Relaxed point defects in SrTh2Bi2Si (P-3m1)

Each is one defect in a periodic cell, named by the atoms that it adds and removes. Nearby atoms may have rearranged, and its site needn't be the most stable one. Unless it was free, the lattice is the bulk crystal's, which may come from another functional.

One Sr vacancy (Bi18Si9Sr8Th18), relaxed in r2SCAN+rVV10:
53
Lattice="13.4647 0 0 -6.7324 11.6608 0 6.7324 3.8869 11.382" pbc="T T T"
Sr 4.427 0 0
Sr 9.038 0 0
Sr -2.213 3.834 0
Sr 2.213 3.834 0
Sr -4.519 7.827 0
Sr 0 7.774 0.008
Sr 4.519 7.827 0
Bi 2.144 1.238 2.105
Bi 11.321 1.238 2.105
Bi 6.732 1.287 2.09
Bi 0 5.179 2.115
Bi 4.481 5.187 2.09
Bi 8.984 5.187 2.09
Bi -2.247 9.071 2.115
Bi 2.247 9.071 2.115
Bi 6.732 9.185 2.105
Th 4.466 2.578 3.982
Th 8.999 2.578 3.982
Th 13.465 2.592 4.037
Th 2.245 6.478 4.021
Th 6.732 6.504 3.982
Th 11.22 6.478 4.021
Th 0 10.366 4.021
Th 4.488 10.365 4.037
Th 8.977 10.365 4.037
Si 6.732 3.887 5.636
Si 2.247 3.882 5.691
Si 11.218 3.882 5.691
Si 0 7.774 5.691
Si 4.494 7.774 5.691
Si 8.971 7.774 5.691
Si -2.247 11.666 5.691
Si 2.247 11.666 5.691
Si 6.732 11.661 5.746
Th 4.488 5.183 7.345
Th 8.977 5.183 7.345
Th 0 12.956 7.345
Th 13.465 5.182 7.361
Th 6.732 9.043 7.4
Th 2.245 9.07 7.361
Th 11.22 9.07 7.361
Th 4.466 12.969 7.4
Th 8.999 12.969 7.4
Bi 6.732 6.362 9.277
Bi 11.218 6.476 9.267
Bi 15.712 6.476 9.267
Bi 4.481 10.361 9.292
Bi 8.984 10.361 9.292
Bi 13.465 10.369 9.267
Bi 2.144 14.31 9.277
Bi 6.732 14.261 9.292
Bi 11.321 14.31 9.277
Sr 13.465 7.774 11.374

One Th vacancy (Bi18Si9Sr9Th17), relaxed in r2SCAN+rVV10:
53
Lattice="13.4647 0 0 -6.7324 11.6608 0 6.7324 3.8869 11.382" pbc="T T T"
Sr 4.455 0.019 0.007
Sr 9.009 0.019 0.007
Sr 2.267 3.9 0.017
Sr 6.732 3.891 0.001
Sr 11.197 3.9 0.017
Sr 0 7.736 0.007
Sr 4.492 7.772 0.001
Sr 8.973 7.772 0.001
Sr 6.732 11.634 0.017
Bi 6.732 1.296 2.11
Bi 4.499 5.189 2.116
Bi 8.966 5.189 2.116
Bi -2.245 9.069 2.11
Bi 2.245 9.069 2.11
Bi 6.732 9.057 2.116
Bi 2.079 1.391 2.259
Bi 11.385 1.391 2.259
Bi 0 4.992 2.259
Th 4.481 2.609 4.033
Th 8.983 2.609 4.033
Th 2.256 6.464 4.033
Th 6.732 6.478 4.043
Th 11.209 6.464 4.033
Th 0 10.365 4.031
Th 4.507 10.362 4.033
Th 8.958 10.362 4.033
Si 6.732 3.888 5.704
Si 4.49 7.773 5.704
Si 8.975 7.773 5.704
Si 13.465 7.768 5.691
Si 2.249 11.664 5.691
Si 11.216 11.664 5.691
Si 2.355 3.951 5.758
Si 11.109 3.951 5.758
Si 6.732 11.532 5.758
Th 13.465 5.141 7.289
Th 4.524 12.977 7.289
Th 8.94 12.977 7.289
Th 4.487 5.182 7.382
Th 8.978 5.182 7.382
Th 2.24 9.072 7.363
Th 6.732 9.071 7.382
Th 11.224 9.072 7.363
Th 0 12.952 7.363
Bi 6.732 6.478 9.305
Bi 11.242 6.479 9.271
Bi 15.687 6.479 9.271
Bi 4.477 10.384 9.271
Bi 8.988 10.384 9.271
Bi 13.465 10.365 9.276
Bi 2.254 14.233 9.271
Bi 11.21 14.233 9.271
Bi 6.732 14.252 9.278

One Si vacancy (Bi18Si8Sr9Th18), relaxed in r2SCAN+rVV10:
53
Lattice="13.4647 0 0 -6.7324 11.6608 0 6.7324 3.8869 11.382" pbc="T T T"
Sr 4.497 0.015 0
Sr 8.968 0.015 0
Sr 2.261 3.887 0
Sr 6.732 3.887 0
Sr 11.204 3.887 0
Sr 4.497 7.759 0
Sr 8.968 7.759 0
Sr 6.732 11.661 0.043
Bi 6.732 1.292 2.108
Bi 0 5.202 2.088
Bi 4.485 5.185 2.108
Bi 8.98 5.185 2.108
Bi -2.228 9.06 2.088
Bi 2.228 9.06 2.088
Bi 2.215 1.279 2.166
Bi 11.25 1.279 2.166
Bi 6.732 9.104 2.166
Th 4.5 2.598 4.031
Th 8.965 2.598 4.031
Th 13.465 2.723 3.994
Th 2.245 6.477 4.037
Th 6.732 6.465 4.031
Th 11.219 6.477 4.037
Th 4.374 10.299 3.994
Th 9.09 10.299 3.994
Th 0 10.367 4.037
Si 6.732 3.887 5.692
Si 11.222 3.884 5.691
Si 15.707 3.884 5.691
Si 0 7.774 5.69
Si 4.49 7.777 5.691
Si 8.975 7.777 5.691
Si 2.247 11.661 5.691
Si 11.217 11.661 5.691
Th 4.487 5.183 7.346
Th 8.978 5.183 7.346
Th 0 12.955 7.346
Th 13.465 5.196 7.351
Th 6.732 8.938 7.388
Th 2.233 9.063 7.351
Th 11.232 9.063 7.351
Th 4.374 13.022 7.388
Th 9.09 13.022 7.388
Bi 4.518 10.382 9.216
Bi 8.947 10.382 9.216
Bi 6.732 14.218 9.216
Bi 6.732 6.459 9.294
Bi 11.217 6.476 9.274
Bi 15.712 6.476 9.274
Bi 13.465 10.369 9.274
Bi 2.228 14.262 9.294
Bi 11.237 14.262 9.294
Sr 6.732 11.661 11.339

One Bi vacancy (Bi17Si9Sr9Th18), relaxed in r2SCAN+rVV10:
53
Lattice="13.4647 0 0 -6.7324 11.6608 0 6.7324 3.8869 11.382" pbc="T T T"
Sr 8.976 0.005 0.004
Sr -0.004 7.772 0.004
Sr 4.492 7.772 0.004
Bi 6.665 1.313 2.109
Bi 11.288 1.313 2.109
Bi 0.019 5.115 2.109
Bi 4.469 5.115 2.109
Bi 8.976 5.183 2.11
Bi -2.293 9.12 2.109
Bi 2.244 9.07 2.112
Bi 6.781 9.12 2.109
Th 8.976 2.579 4.015
Th 2.244 6.476 4.026
Th 6.722 6.484 4.015
Th 11.231 6.484 4.015
Th -0.002 10.366 4.026
Th 4.491 10.366 4.026
Th 4.583 2.646 4.15
Th 13.37 2.646 4.15
Th 8.976 10.256 4.15
Si 2.244 3.879 5.667
Si 6.743 3.893 5.694
Si 11.21 3.893 5.694
Si 4.494 7.77 5.688
Si 8.976 7.761 5.694
Si 13.459 7.77 5.688
Si -2.251 11.665 5.667
Si 2.244 11.668 5.688
Si 6.739 11.665 5.667
Th 2.244 9.07 7.35
Th 8.976 12.956 7.308
Th 4.486 5.196 7.361
Th 8.976 5.183 7.363
Th 13.467 5.196 7.361
Th 6.719 9.065 7.361
Th 11.234 9.065 7.361
Th 0.011 12.947 7.361
Th 4.478 12.947 7.361
Bi 6.741 6.473 9.293
Bi 11.212 6.473 9.293
Bi 15.709 6.476 9.271
Bi 4.49 10.366 9.271
Bi 8.976 10.396 9.253
Bi 13.463 10.366 9.271
Bi 6.759 14.236 9.253
Bi 11.194 14.236 9.253
Bi 2.244 14.262 9.293
Sr 8.976 7.879 11.284
Sr 4.579 15.495 11.284
Sr 13.374 15.495 11.284
Sr 4.482 7.778 11.377
Sr 13.471 7.778 11.377
Sr 2.244 11.653 11.377
